Relaxed structures: amorphous As26Te40Se34

A learned potential made each cell by melting and quenching, and DFT then relaxed it at 0 K.

A cell of the glass, with its volume free (26 As, 34 Se and 40 Te atoms), relaxed in r2SCAN+rVV10:
100
Lattice="14.7264 0 0 0 14.7264 0 0 0 14.7264" pbc="T T T"
Se 8.134 12.751 0.075
Te 7.409 8.763 0.183
Se 0.24 3.825 0.269
Te 11.917 8.277 0.256
Se 10.529 0.676 0.849
Te 2.717 12.859 0.762
Te 6.512 5.106 1.113
Te 10.054 6.443 1.122
Se 11.681 11.956 1.087
As 13.469 5.42 1.2
As 6.276 11.807 1.274
Se 11.423 4.226 1.4
As 0.739 0.932 1.671
As 9.782 13.248 1.804
Te 8.477 1.71 1.963
Se 5.44 2.972 1.956
As 3.186 3.824 2.136
Te 0.99 7.637 2.314
Te 5.126 14.038 2.3
Te 13.517 9.205 2.389
Se 13.483 1.971 2.669
Te 9.656 10.127 2.722
Se 0.187 13.594 2.782
Te 2.824 10.661 2.977
Se 2.463 1.794 3.248
Te 4.686 7.165 3.53
As 12.764 14.558 3.526
Te 14.598 5.339 3.717
Te 7.208 11.054 3.65
Se 3.402 5.04 4.297
Se 9.293 1.714 4.377
Te 4.28 12.567 4.482
As 9.777 4.046 4.728
Se 12.416 6.299 4.657
Se 7.42 4.621 4.852
Te 7.477 7.197 5.026
Se 3.735 8.976 5.029
Te 11.537 10.666 5.1
Se 5.346 1.814 5.844
As 0.848 0.085 5.947
Se 13.143 0.112 5.865
Te 0.422 11.218 5.915
As 9.615 12.27 5.922
Se 0.823 7.408 6.165
Te 1.368 2.655 6.426
Se 9.744 7.425 6.38
As 13.176 7.342 6.732
Se 6.837 13.791 6.803
As 12.632 3.577 6.931
Se 10.191 3.431 7.058
Se 8.434 10.587 7.191
Te 2.743 11.268 7.394
As 6.456 3.21 7.472
As 4.779 0.163 7.561
Te 4.411 4.882 7.603
Te 13.059 10.935 7.669
Te 10.919 13.571 7.926
Se 13.057 5.524 8.33
Se 0.903 14.316 8.314
As 7.044 12.076 8.444
Te 1.738 6.895 8.526
As 8.965 6.753 8.578
Se 12.929 2.049 8.779
As 0.669 1.921 8.859
Te 6.683 8.02 9.001
Te 3.347 9.045 9.296
Te 5.768 1.548 9.529
As 5.598 5.743 9.754
Te 10.52 8.502 9.813
Te 9.083 13.065 9.945
Te 9.544 1.774 9.955
Te 0.478 10.842 10.232
Se 4.113 13.396 10.642
Se 3.715 6.724 10.871
Te 9.832 4.408 10.979
As 3.02 0.721 11.113
As 12.864 3.939 11.16
Se 0.698 3.725 11.387
Se 7.388 10.798 11.598
Te 12.874 10.439 11.691
Se 0.868 14.411 11.917
As 1.964 12.303 12.028
Te 11.826 12.936 12.049
Se 9.768 7.85 12.162
As 10.343 1.183 12.425
Te 4.915 10.434 12.377
Se 12.618 1.98 12.585
Se 12.935 5.864 12.71
As 5.726 8.006 12.916
Se 7.169 2.413 13.126
As 0.546 5.392 13.073
Te 1.873 8.902 13.14
Te 3.731 3.787 13.155
As 6.247 4.589 13.219
As 9.003 9.989 13.231
Se 3.984 1.264 13.303
As 9.425 3.305 13.353
Te 0.592 11.267 14.289
Te 13.16 13.619 14.431
Te 3.753 7.479 14.605

A cell of the glass, with its volume free (26 As, 34 Se and 40 Te atoms), relaxed in r2SCAN+rVV10:
100
Lattice="14.7283 0 0 0 14.7283 0 0 0 14.7283" pbc="T T T"
Te 9.241 14.047 0.09
Se 5.378 0.63 0.702
Te 11.057 1.186 0.797
Se 14.023 2.911 0.929
Se 2.915 5.574 0.902
Te 5.806 7.872 0.91
As 5.635 2.99 1.332
Te 6.498 12.014 1.335
Se 8.01 2.727 1.511
As 14.229 5.231 1.47
Se 12.542 9.05 1.725
As 7.464 0.336 1.849
Se 0.19 14.315 1.799
Te 0.445 9.189 1.928
As 6.546 5.769 2.314
As 0.988 1.802 2.358
Se 8.869 6.369 2.438
Te 9.133 8.983 2.622
Te 4.075 9.089 2.599
Te 12.068 12.156 2.673
Te 12.073 5.743 2.892
Te 1.625 5.046 3.049
Te 12.368 0.203 3.131
Te 2.945 14.045 3.252
Te 9.497 12.053 3.57
Te 5.723 10.981 3.866
Se 11.536 3.537 4.178
Se 5.382 6.136 4.421
Se 14.63 2.211 4.527
Te 4.48 2.413 4.526
As 9.209 4.017 4.631
Te 14.436 7.609 4.823
As 0.906 13.271 4.867
Te 5.13 14.435 4.982
Se 8.562 1.762 5.172
Te 9.243 8.632 5.395
Te 10.71 0.409 5.624
As 6.136 4.166 5.666
Te 13.662 10.219 5.671
As 1.329 0.807 5.903
Te 2.291 8.189 5.856
As 9.915 11.115 6.018
Se 12.951 13.16 6.255
As 11.709 6.004 6.625
Te 5.362 9.024 6.639
Se 2.238 12.281 6.635
Se 7.755 11.851 6.816
Se 9.478 5.156 6.859
As 1.113 10.213 7.224
As 2.892 3.334 7.329
As 0.183 5.499 7.522
Se 4.863 4.701 7.663
Se 12.876 4.268 7.832
As 8.302 13.997 7.77
Se 0.08 1.126 7.96
Te 6.964 7.338 8.374
As 13.49 13.851 8.432
Se 3.429 1.253 8.508
Te 11.657 7.795 8.62
Se 9.029 8.742 8.689
As 5.818 1.411 8.757
Se 14.427 7.518 8.786
Te 4.301 10.405 8.823
As 11.466 0.539 8.924
Se 1.664 4.448 9.139
Se 6.256 13.802 9.07
Se 10.053 13.352 9.342
Te 8.783 3.424 9.84
Te 3.121 8.188 9.992
Te 2.131 12.93 10.342
Se 10.792 4.607 10.848
Te 0.572 10.763 10.929
Se 11.54 10.439 11
Te 6.591 5.85 11.215
Te 7.607 10.704 11.168
Te 5.422 2.114 11.251
As 1.068 1.795 11.469
Te 13.228 6.829 11.454
Te 11.95 0.822 11.567
Se 13.56 2.768 11.646
As 13.154 12.172 11.628
Te 8.066 1.713 11.935
Se 2.159 3.876 12.232
Te 4.632 7.67 12.187
As 9.841 11.455 12.397
Te 8.521 7.386 12.5
Te 6.23 12.708 12.534
As 3.04 13.978 12.665
As 9.899 5.162 13.035
Te 0.781 6.694 12.97
Se 1.072 0.439 13.454
Se 11.899 6.204 13.775
Se 5.311 4.014 13.851
Te 1.108 9.265 13.973
Se 12.941 12.009 14.028
As 12.392 9.606 14.051
Se 9.957 9.817 14.222
As 4.9 11.119 14.195
Se 2.791 12.326 14.366
As 3.021 3.436 14.451

A cell of the glass, with its volume free (26 As, 34 Se and 40 Te atoms), relaxed in r2SCAN+rVV10:
100
Lattice="14.7657 0 0 0 14.7657 0 0 0 14.7657" pbc="T T T"
Te 12.343 1.012 0
Se 11.711 11.394 0.226
As 2.966 2.014 0.508
Te 3.012 6.93 0.848
Te 5.421 10.037 0.846
As 8.436 7.82 0.871
Se 1.246 10.329 1.015
Se 9.129 13.946 1.045
As 6.439 1.163 1.145
As 5.038 3.228 1.144
As 9.667 11.616 1.53
Te 13.55 7.09 1.627
Se 10.183 6.581 1.97
As 13.967 13.816 2.03
As 3.126 9.288 2.058
As 4.036 12.675 2.287
Te 1.096 6.035 2.623
Te 0.3 1.342 2.761
Te 6.91 8.685 2.941
As 8.86 4.809 2.978
Se 11.155 1.376 3.126
Se 7.492 1.704 3.214
Te 0.541 11.971 3.345
Se 4.07 3.484 3.359
Se 6.2 12.413 3.38
As 9.221 14.673 3.352
Se 3.786 0.064 3.486
Te 4.945 5.96 3.464
Te 11.253 12.082 3.569
Te 10.51 3.397 4.517
Te 13.193 8.907 4.588
As 5.805 14.355 4.743
Te 12.66 6.132 4.773
Te 8.514 6.489 4.969
As 0.795 0.793 5.281
Te 10.191 10.403 5.442
Se 14.303 13.455 5.357
Te 1.872 9.2 5.485
Se 6.268 5.545 5.736
Se 13.81 2.308 5.931
As 2.946 11.664 5.877
Se 5.696 9.432 6.214
Te 8.211 12.125 6.3
Te 3.235 3.728 6.616
As 3.867 7.87 6.686
Se 7.021 2.199 7.097
Te 14.206 9.479 7.113
Se 5.368 13.398 7.123
Te 9.779 14.344 7.105
Te 12.737 5.786 7.498
Te 1.461 12.966 7.595
As 4.559 11.187 7.686
Te 12.048 13.03 7.882
As 5.32 3.478 8.235
As 13.996 2.874 8.326
Te 7.19 8.248 8.504
Se 10.429 5.429 8.575
Se 11.615 9.457 8.583
Se 2.101 4.74 8.686
Se 11.833 2.044 8.919
Se 3.101 8.484 8.901
As 6.93 0.777 9.08
Se 0.766 1.109 9.266
Se 4.656 1.552 9.553
As 3.817 6.257 9.567
Se 7.329 10.587 9.568
As 10.897 11.491 9.711
Te 3.292 13.027 9.85
As 12.476 7.777 10.251
As 11.207 3.905 10.351
Se 14.736 8.514 10.43
Te 14.046 14.379 10.634
As 8.298 2.15 10.704
Te 13.67 4.517 11.038
Te 7.814 6.744 10.966
Se 9.509 0.209 11.389
Se 5.793 10.63 11.372
Se 12.506 11.559 11.54
Te 7.488 13.175 11.483
Te 1.543 11.835 11.577
Se 2.751 6.127 11.715
As 3.213 3.742 11.945
Se 5.561 4.148 12.347
Te 11.351 8.772 12.413
Se 2.657 9.58 12.372
As 6.541 1.923 12.496
Te 10.156 6.278 12.533
Se 8.896 11.521 12.889
Te 6.408 8.211 12.999
Te 0.279 8.88 13.005
As 10.965 12.731 13.128
Te 3.515 0.479 13.206
Te 14.665 0.761 13.159
Te 13.147 5.328 13.909
Se 2.017 3.887 14.083
Te 11.156 3.451 14.297
Se 7.993 2.343 14.39
Te 4.816 13.061 14.475
Te 0.599 13.095 14.585
Se 6.957 6.224 14.723

A cell of the glass, with its volume free (26 As, 34 Se and 40 Te atoms), relaxed in r2SCAN+rVV10:
100
Lattice="14.8414 0 0 0 14.8414 0 0 0 14.8414" pbc="T T T"
As 14.611 0.156 0.373
As 4.996 2.206 0.413
Te 12.117 14.109 0.713
As 10.851 6.16 0.895
Se 7.641 9.865 1.035
As 5.46 13.546 1.05
Se 5.298 6.91 1.204
Se 12.408 10.946 1.232
Te 7.382 2.493 1.537
As 2.073 2.621 1.554
Te 1.8 5.264 1.555
Te 1.068 12.991 1.571
As 7.567 7.507 1.73
Te 11.028 1.945 1.843
Se 1.292 8.685 1.872
Se 14.657 1.835 2.073
Te 3.345 14.335 2.476
Se 10.57 7.821 2.643
Se 10.856 4.546 2.652
As 12.719 8.957 2.701
Te 6.767 0.193 2.922
Te 3.486 9.637 2.898
As 12.17 12.512 3.037
Se 9.768 12.891 3.047
Te 4.929 3.82 3.408
As 4.56 6.468 3.495
Te 2.243 3.574 4.316
Te 14.693 6.661 4.421
Te 1.854 11.219 4.533
Te 6.31 11.244 4.535
Se 12.191 10.211 4.672
Te 9.133 10.945 4.655
Te 6.618 7.196 4.96
Se 8.963 4.319 5.297
Se 13.283 3.667 5.566
Se 10.567 1.51 5.715
Se 2.996 1.671 5.958
Te 5.412 13.358 6.007
Se 6.563 1.793 6.31
As 10.679 5.741 6.278
Te 13.706 8.072 6.49
Te 11.775 14.07 6.489
As 4.936 8.527 6.591
As 4.718 3.296 6.735
As 0.287 4.677 6.786
Se 0.313 12.444 6.796
As 1.459 10.284 6.963
Se 9.787 7.83 7.225
As 12.063 2.545 7.331
As 8.288 3.167 7.33
As 9.378 13.37 7.302
Se 3.694 6.648 7.638
Te 0.435 0.854 7.875
Se 6.779 5.011 7.875
Te 12.912 11.569 7.912
Se 10.946 4.499 8.316
Se 13.988 6.256 8.276
Se 9.954 11.204 8.313
Se 6.486 9.147 8.365
Se 3.309 10.438 8.371
Te 2.928 14.251 8.591
Te 5.626 12.669 8.755
Se 0.43 3.21 8.865
As 8.146 7.493 9.014
Se 4.081 3.106 9.136
Se 9.334 14.618 9.4
Te 6.805 0.148 9.794
As 3.752 7.468 9.878
As 6.112 4.072 10.004
Te 13.623 0.385 10.104
Te 12.543 8.802 10.176
Te 14.154 12.57 10.359
Te 1.539 6.114 10.526
As 8.898 11.668 10.474
Te 3.188 0.605 11.011
Se 5.439 6.135 11.089
Te 8.811 9.066 11.064
Te 0.239 9.408 11.113
Te 13.142 4.648 11.434
Te 11.352 6.7 11.632
Te 3.325 11.199 11.803
Se 10.699 12.067 12.087
Te 1.83 13.429 12.434
Se 10.894 1.118 12.51
As 3.239 3.726 12.51
Te 6.869 12.147 12.916
As 2.247 5.96 13.101
Se 8.771 0.365 13.186
Te 14.441 10.799 13.486
Se 5.423 3.845 13.588
Se 1.946 2.173 13.787
As 6.364 9.726 13.879
As 9.281 12.85 13.854
Se 5.515 0.177 14.016
Te 14.772 4.96 14.012
Te 11.561 3.008 14.157
As 1.327 8.86 14.313
Te 13.8 7.601 14.37
Te 3.887 10.681 14.539
Se 8.559 6.231 14.793

A cell of the glass, with its volume free (26 As, 34 Se and 40 Te atoms), relaxed in r2SCAN+rVV10:
100
Lattice="14.73 0 0 0 14.73 0 0 0 14.73" pbc="T T T"
Se 6.401 0.76 0.2
Te 14.405 1.165 0.471
Se 3.753 6.224 0.531
As 5.738 7.698 0.524
As 9.139 5.33 0.688
Te 11.356 9.202 0.705
Te 0.192 11.332 0.803
Te 8.97 12.433 1.047
Se 6.91 4.58 1.193
As 6.433 13.28 1.18
Te 12.538 4.553 1.36
Se 2.799 0.816 1.492
Se 4.808 9.663 1.603
As 0.543 6.771 1.966
As 7.81 1.43 2.108
Se 3.134 3.042 2.238
Te 8.701 8.033 2.325
Se 10.212 4.081 2.397
As 12.92 6.676 2.901
Te 1.363 9.125 2.925
Te 12.376 11.043 2.908
Se 3.289 12.294 2.982
Se 7.011 14.2 3.343
Te 6.614 3.26 3.54
As 1.178 3.445 3.565
Se 6.599 7.15 3.723
As 2.75 14.501 3.704
Se 0.382 14.09 3.93
As 5.281 9.119 3.957
Se 6.917 10.914 4.037
Te 1.956 5.884 4.059
Se 13.062 1.983 4.45
Te 10.167 8.108 4.654
As 9.953 13.718 4.837
Se 9.561 1.392 4.889
Te 14.201 9.551 4.906
Se 10.702 10.546 4.92
Se 13.308 5.597 5.091
Te 2.681 11.392 5.419
Se 5.726 1.409 5.506
As 14.518 0.702 5.843
Te 2.001 2.359 5.887
Te 10.99 4.806 5.879
Se 12.09 13.492 6.043
Te 4.658 4.838 6.113
As 11.443 2.174 6.18
As 4.835 12.646 6.22
As 7.896 10.84 6.272
Se 8.347 13.216 6.581
Se 0.833 8.185 6.935
As 5.767 2.739 7.406
Te 7.694 7.408 7.474
Se 8.119 3.365 7.551
Te 4.916 7.135 7.555
Se 5.869 10.989 7.622
As 1.035 4.249 7.692
Se 3.304 13.761 7.759
Se 10.985 7.794 7.959
Te 2.102 9.905 8.258
Se 13.067 10.685 8.265
As 11.269 13.126 8.309
Se 13.981 3.036 8.639
Te 12.563 5.565 8.621
Se 10.198 0.589 8.903
Te 4.756 0.485 9.243
Se 2.731 4.041 9.396
As 11.646 9.246 9.712
Te 9.28 10.576 9.833
As 8.476 3.491 9.897
As 0.086 10.702 9.913
Te 0.677 13.279 9.986
As 8.333 14.231 10.028
Te 12.808 14.413 9.978
Te 8.039 6.993 10.2
Te 14.245 7.138 10.246
As 6.529 4.878 10.425
As 1.903 2.121 10.626
Se 7.339 1.52 10.924
Te 5.777 11.563 10.942
Se 14.666 3.231 11.723
As 10.206 11.564 12.059
Te 4.539 14.123 12.051
Se 9.235 13.763 12.225
Te 11.425 3.11 12.273
Te 3.54 2.149 12.626
Te 13.071 6.407 12.661
Te 2.033 8.871 12.724
Se 6.801 4.693 12.808
Te 2.826 6.244 12.911
Te 10.611 7.656 12.869
Se 5.632 8.561 12.97
As 0.544 14.23 12.957
As 5.922 10.9 13.402
Te 8.904 3.25 13.628
Te 11.961 0.801 13.684
Te 2.556 12.734 13.746
Se 13.564 12.694 13.666
Te 8.602 10.414 13.947
Te 14.226 8.868 14.069
Te 0.6 3.602 14.151

A cell of the glass, with its volume free (26 As, 34 Se and 40 Te atoms), relaxed in r2SCAN+rVV10:
100
Lattice="14.7636 0 0 0 14.7636 0 0 0 14.7636" pbc="T T T"
As 0.411 6.013 0.029
Te 4.9 10.674 0.099
Se 14 13.645 0.108
Te 9.397 2.542 0.498
Te 4.922 6.969 0.722
Te 11.693 10.569 0.685
Se 13.343 7.459 0.806
As 3.58 12.836 0.876
Se 10.326 13.962 1.055
Te 5.714 14.366 1.268
Te 8.225 8.681 1.439
As 3.615 4.868 1.647
Te 10.133 5.033 1.575
Se 0.623 10.613 1.562
Te 5.794 3.422 1.663
Te 11.686 1.365 1.889
As 2.192 8.839 1.909
Se 7.167 6.364 1.963
Te 12.648 4.348 2.449
Te 6.445 10.509 2.417
Te 13.691 13.966 2.625
Se 1.244 2.699 3.008
As 1.539 0.037 3.062
Se 2.935 12.329 3.1
Te 0.59 7.118 3.204
Se 4.778 0.227 3.691
Se 8.176 1.951 3.686
As 10.074 12.027 3.855
As 5.792 2.39 4.048
As 7.981 14.486 4.618
Te 12.356 11.059 4.792
Se 10.333 14.117 5.018
As 0.58 3.509 5.129
Te 2.517 6.652 5.243
Te 6.563 7.948 5.253
Se 8.307 11.054 5.267
As 14.031 1.365 5.371
Se 1.129 14.56 5.403
Te 12.006 4.785 5.472
Te 9.593 6.152 5.498
Te 3.289 9.291 5.472
Te 5.613 5.407 5.774
As 11.022 9.147 6.037
Se 2.686 3.108 6.234
Te 0.699 10.043 6.287
As 14.4 7.597 6.683
Te 7.998 4.28 6.846
Te 4.617 14.477 6.894
Te 7.331 0.313 7.123
Te 9.439 10.641 7.556
Se 13.344 1.288 7.664
As 5.79 8.417 7.773
Se 12.491 8.602 7.851
Se 5.848 10.83 8.031
Se 11.681 4.688 8.249
As 13.799 3.621 8.411
Te 1.037 12.393 8.392
As 2.329 3.559 8.599
As 9.972 13.829 8.562
Se 0.182 6.798 8.939
Se 12.261 12.784 8.871
Te 8.054 7.821 9.011
Te 2.637 6.163 9.075
Se 4.581 3.023 9.207
Te 4.331 0.455 9.507
Se 10.273 1.232 9.698
As 6.738 5.62 9.657
Te 3.221 10.464 9.663
As 14.372 10.461 10.042
Te 0.707 14.738 10.017
Se 8.665 12.878 10.31
As 6.504 10.486 10.468
Se 8.597 4.359 10.635
Se 13.428 2.971 10.701
Te 11.02 6.48 10.732
As 12.991 13.914 10.826
Se 4.824 8.792 10.944
Te 10.517 10.77 10.943
Se 1.423 9.491 11.285
Se 4.97 12.262 11.356
Te 12.543 8.71 11.648
As 9.757 0.441 11.913
As 0.622 3.733 11.921
Se 14.01 11.98 11.899
Se 5.958 6.037 11.992
Te 7.255 1.076 12.407
Te 1.851 13.755 12.423
Se 14.393 5.857 12.526
Se 3.347 1.028 12.776
Te 10.787 2.786 12.833
As 7.901 5.011 12.838
Te 8.628 9.754 12.78
Te 9.785 7.15 13.18
Te 6.677 13.256 13.249
Se 14.671 2.344 13.753
Se 3.098 4.157 14.123
As 11.784 12.904 14.211
Se 2.063 7.809 14.446
As 2.124 2.011 14.626
As 13.987 9.606 14.6
